Relaxed structures: C2/m TaAs2(20-1) on P4/nmm LiOH(001)

2 cells of TaAs2(20-1) on 4 of LiOH(001), with [010] along [100]; the film is strained by +3.0% and +2.9% in the plane and −1.1% along its normal. The learned potential PET-MAD placed the film on the substrate, for up to three pairs of terminations. DFT then relaxed up to 6 Å on each side of the interface, with the rest of the substrate held and the rest of the film rigid, and the same atoms of each slab alone.

The interface (24 As, 40 H, 40 Li, 40 O and 12 Ta atoms), relaxed in r2SCAN+rVV10:
156
Lattice="3.5046 0 0 0 14.0183 0 0 0 48" pbc="T T F"
H 3.504 1.744 7.388
H 3.504 5.248 7.388
H 3.504 8.753 7.388
H 3.504 12.257 7.388
O 0.003 1.748 8.344
O 0.003 5.253 8.344
O 0.003 8.757 8.344
O 0.003 12.262 8.344
Li 1.754 1.75 9.184
Li 0.002 3.501 9.185
Li 1.754 5.254 9.184
Li 0.002 7.006 9.185
Li 1.754 8.759 9.184
Li 0.002 10.51 9.185
Li 1.754 12.263 9.184
Li 0.002 14.015 9.185
O 1.756 3.502 10.027
O 1.756 7.006 10.027
O 1.756 10.511 10.027
O 1.756 14.016 10.027
H 1.742 3.493 10.987
H 1.742 6.997 10.987
H 1.742 10.502 10.987
H 1.742 14.007 10.987
H 3.496 1.746 11.464
H 3.496 5.251 11.464
H 3.496 8.755 11.464
H 3.496 12.26 11.464
O 0 1.752 12.424
O 0 5.257 12.424
O 0 8.761 12.424
O 0 12.266 12.424
Li 0 0 13.266
Li 1.752 1.752 13.266
Li 0 3.505 13.266
Li 1.752 5.257 13.266
Li 0 7.009 13.266
Li 1.752 8.761 13.266
Li 0 10.514 13.266
Li 1.752 12.266 13.266
O 1.752 0 14.108
O 1.752 3.505 14.108
O 1.752 7.009 14.108
O 1.752 10.514 14.108
H 1.752 0 15.072
H 1.752 3.505 15.072
H 1.752 7.009 15.072
H 1.752 10.514 15.072
H 0 1.752 15.546
H 0 5.257 15.546
H 0 8.761 15.546
H 0 12.266 15.546
O 0 1.752 16.51
O 0 5.257 16.51
O 0 8.761 16.51
O 0 12.266 16.51
Li 0 0 17.352
Li 1.752 1.752 17.352
Li 0 3.505 17.352
Li 1.752 5.257 17.352
Li 0 7.009 17.352
Li 1.752 8.761 17.352
Li 0 10.514 17.352
Li 1.752 12.266 17.352
O 1.752 0 18.195
O 1.752 3.505 18.195
O 1.752 7.009 18.195
O 1.752 10.514 18.195
H 1.752 0 19.158
H 1.752 3.505 19.158
H 1.752 7.009 19.158
H 1.752 10.514 19.158
H 0 1.752 19.633
H 0 5.257 19.633
H 0 8.761 19.633
H 0 12.266 19.633
O 0 1.752 20.597
O 0 5.257 20.597
O 0 8.761 20.597
O 0 12.266 20.597
Li 0 0 21.439
Li 1.752 1.752 21.439
Li 0 3.505 21.439
Li 1.752 5.257 21.439
Li 0 7.009 21.439
Li 1.752 8.761 21.439
Li 0 10.514 21.439
Li 1.752 12.266 21.439
O 1.752 0 22.281
O 1.752 3.505 22.281
O 1.752 7.009 22.281
O 1.752 10.514 22.281
H 1.74 3.355 23.23
H 1.763 7.103 23.238
H 1.747 10.602 23.238
H 1.747 13.962 23.239
H 0.018 12.16 23.435
H 0.016 1.844 23.54
H 0.035 5.804 23.863
H 0.027 8.236 24.296
O 0.027 12.204 24.393
O 0.029 1.872 24.499
O 0.031 5.51 24.779
Li 1.783 5.221 25.236
O 0.029 8.48 25.226
Li 1.779 12.264 25.208
Li 0.025 14.014 25.211
Li 1.78 1.789 25.338
Li 0.028 3.57 25.4
Li 0.026 10.509 25.446
Li 1.781 8.799 26
O 1.778 14.007 25.965
O 1.78 3.64 26.161
O 1.779 10.638 26.161
Li 0.032 6.888 26.283
H 1.779 13.971 26.926
H 1.782 3.329 27.078
H 1.776 10.872 27.098
H 1.786 5.623 27.265
O 1.787 6.596 27.295
As 0.039 8.823 28.798
As 1.793 1.682 28.868
As 1.793 11.95 29.128
As 0.038 4.768 29.16
Ta 1.791 6.833 29.527
Ta 0.04 13.854 29.803
Ta 1.792 9.626 30.695
Ta 0.04 2.597 30.766
As 1.792 4.683 31.19
As 0.04 11.639 31.272
As 0.039 7.697 31.5
As 1.792 0.676 31.626
As 1.792 9.348 33.423
As 0.04 2.372 33.457
As 1.796 5.404 33.671
As 0.044 12.413 33.671
Ta 1.791 0.373 34.263
Ta 0.039 7.382 34.263
Ta 1.793 3.26 35.33
Ta 0.041 10.269 35.33
As 0.039 5.237 35.921
As 1.791 12.246 35.921
As 0.04 1.259 36.145
As 1.792 8.268 36.145
As 1.79 2.971 37.997
As 0.038 9.98 37.997
As 0.039 6.01 38.293
As 1.792 13.019 38.293
Ta 0.038 0.986 38.869
Ta 1.79 7.995 38.869
Ta 0.032 3.845 39.849
Ta 1.784 10.854 39.849
As 1.786 5.751 40.478
As 0.034 12.76 40.478
As 1.787 1.981 40.723
As 0.035 8.99 40.723

The strained slab of C2/m TaAs2(20-1) alone (24 As and 12 Ta atoms), relaxed in r2SCAN+rVV10:
36
Lattice="3.5046 0 0 0 14.0183 0 0 0 25.6" pbc="T T F"
As 1.795 1.707 6.832
As 0.043 8.716 6.832
As 0.042 4.926 7.095
As 1.795 11.935 7.095
Ta 1.795 6.879 7.753
Ta 0.042 13.888 7.753
Ta 0.043 2.653 8.723
Ta 1.795 9.662 8.723
As 1.795 4.678 9.229
As 0.043 11.688 9.229
As 1.795 0.73 9.593
As 0.043 7.739 9.593
As 0.042 2.4 11.447
As 1.795 9.409 11.447
As 1.798 5.445 11.678
As 0.046 12.454 11.678
Ta 1.794 0.414 12.269
Ta 0.041 7.423 12.269
Ta 1.795 3.301 13.336
Ta 0.043 10.311 13.336
As 0.041 5.279 13.927
As 1.794 12.288 13.927
As 0.042 1.3 14.151
As 1.794 8.309 14.151
As 1.792 3.013 16.003
As 0.04 10.022 16.003
As 0.042 6.052 16.299
As 1.794 13.061 16.299
Ta 0.041 1.027 16.875
Ta 1.793 8.036 16.875
Ta 0.034 3.887 17.855
Ta 1.787 10.896 17.855
As 1.789 5.793 18.484
As 0.037 12.802 18.484
As 1.79 2.022 18.729
As 0.037 9.031 18.729
